Relaxed point defects in TeMoO6 (R-3)

Each is one defect in a periodic cell, named by the atoms that it adds and removes. Nearby atoms may have rearranged, and its site needn't be the most stable one. Unless it was free, the lattice is the bulk crystal's, which may come from another functional.

One O vacancy (Mo8O47Te8), relaxed in r2SCAN:
63
Lattice="-5.0479 -8.7433 0 -5.0479 8.7433 0 -5.0479 -2.9144 -8.748" pbc="T T T"
Te -14.294 -3.235 -8.62
Te -9.262 -3.209 -8.612
Te -11.786 1.137 -8.63
O -9.826 -10.512 -7.571
O -7.72 -0.128 -7.594
O -10.21 0.894 -7.587
O -7.386 2.502 -7.601
O -10.316 -7.879 -7.549
O -7.252 -6.138 -7.52
O -12.739 -3.475 -7.46
O -7.724 -3.486 -7.522
O -9.828 -1.787 -7.514
O -12.763 -0.053 -7.493
O -10.231 4.313 -7.522
O -10.307 -4.374 -7.443
Mo -11.883 -4.928 -6.617
Mo -9.268 -9.074 -6.434
Mo -6.726 -4.68 -6.441
Mo -9.26 -0.275 -6.43
O -8.797 -7.551 -5.404
O -5.708 -5.881 -5.374
O -8.253 -4.94 -5.35
O -6.184 -3.23 -5.361
O -5.797 -0.56 -5.371
O -10.751 -0.468 -5.411
O -8.625 1.202 -5.412
O -10.82 -5.767 -5.344
O -8.293 -1.505 -5.332
O -3.333 -1.477 -5.332
O -8.226 3.875 -5.332
Te -11.717 -1.929 -4.371
Te -6.739 -1.773 -4.255
Te -9.239 2.606 -4.256
Te -9.252 -6.123 -4.242
O -7.189 -9.194 -3.248
O -7.71 -6.496 -3.196
O -9.812 -4.66 -3.193
O -5.191 -2.041 -3.153
O -10.234 1.329 -3.24
O -5.22 1.409 -3.179
O -4.775 -4.71 -3.147
O -7.677 -2.993 -3.136
O -10.133 -2.001 -3.089
O -7.279 -0.315 -3.139
O -7.726 2.35 -3.141
O -7.729 5.748 -3.028
Mo -6.713 -7.75 -2.162
Mo -9.243 -3.197 -2.057
Mo -4.207 -3.24 -2.07
Mo -6.728 1.135 -2.067
O -6.088 -6.289 -1.081
O -5.712 -8.893 -1.036
O -8.247 -4.519 -1.038
O -5.771 -3.547 -0.965
O -5.741 -0.058 -0.98
O -3.189 0.808 -1.045
O -8.261 0.872 -0.969
O -6.199 2.585 -0.981
O -5.73 5.24 -0.993
O -3.248 -4.456 -0.93
O -8.636 -1.821 -0.885
O -3.741 -1.809 -0.896
Te -6.705 -4.887 -0.023
